Relaxed surfaces of TiWC2 (R3m)

Miller indices refer to the conventional cell with roughly a = 3.0 Å, c = 15.8 Å. A slab's termination, or an adsorbate's site, needn't be the most stable one. Unless it was free, the lattice is the bulk crystal's, which may come from another functional.

A (01-12) slab (6 C, 3 Ti and 3 W atoms), relaxed in RPBE with the first 6 atoms held:
12
Lattice="3.028 0 0 0 5.5831 0 0 0 20.9809" pbc="T T F"
C 0 0.618 6.411
Ti 1.514 4.704 6.552
C 0 3.254 6.848
W 1.514 1.774 7.364
C 1.514 5.485 8.61
Ti 0 3.852 8.993
C 1.514 2.452 9.469
W 0 0.944 9.856
C 0 4.682 11.14
Ti 1.514 3.052 11.467
C 0 1.666 12.011
W 1.514 0.24 12.198

A (01-12) slab with O added as an adsorbate (12 C, 1 O, 6 Ti and 6 W atoms), relaxed in RPBE with the first 12 atoms held:
25
Lattice="-6.056 0 0 -3.028 -5.5831 0 0 0 20.9809" pbc="T T F"
C -6.056 -4.965 6.411
C -3.028 -4.965 6.411
Ti -4.542 -0.879 6.552
Ti -1.514 -0.879 6.552
C -6.056 -2.329 6.848
C -3.028 -2.329 6.848
W -7.57 -3.809 7.364
W -4.542 -3.809 7.364
C -4.542 -0.098 8.61
C -1.514 -0.098 8.61
Ti -6.056 -1.731 8.993
Ti -3.028 -1.731 8.993
C -4.542 -3.13 9.449
C -7.57 -3.121 9.462
W -6.067 -4.634 9.843
W -3.017 -4.634 9.843
C -6.055 -0.901 11.159
C -3.029 -0.901 11.159
Ti -4.542 -2.541 11.439
Ti -1.514 -2.549 11.461
C -6.057 -3.905 11.992
C -3.027 -3.904 11.992
W -4.542 -5.319 12.165
W -7.57 -5.376 12.368
O -4.541 -0.365 14.025

A (01-12) slab with O added as an adsorbate (12 C, 1 O, 6 Ti and 6 W atoms), relaxed in RPBE with the first 12 atoms held:
25
Lattice="-6.056 0 0 -3.028 -5.5831 0 0 0 20.9809" pbc="T T F"
C -6.056 -4.965 6.411
C -3.028 -4.965 6.411
Ti -4.542 -0.879 6.552
Ti -1.514 -0.879 6.552
C -6.056 -2.329 6.848
C -3.028 -2.329 6.848
W -7.57 -3.809 7.364
W -4.542 -3.809 7.364
C -4.542 -0.098 8.61
C -1.514 -0.098 8.61
Ti -6.056 -1.731 8.993
Ti -3.028 -1.731 8.993
C -7.564 -3.135 9.452
C -4.548 -3.135 9.452
W -3.028 -4.634 9.828
W -6.056 -4.647 9.879
C -6.056 -0.877 11.075
C -3.028 -0.88 11.245
Ti -4.56 -2.552 11.433
Ti -1.496 -2.552 11.433
C -3.028 -3.882 11.88
C -6.056 -3.939 12.047
W -7.698 -5.351 12.324
W -4.414 -5.351 12.323
O -6.054 -0.24 13.706
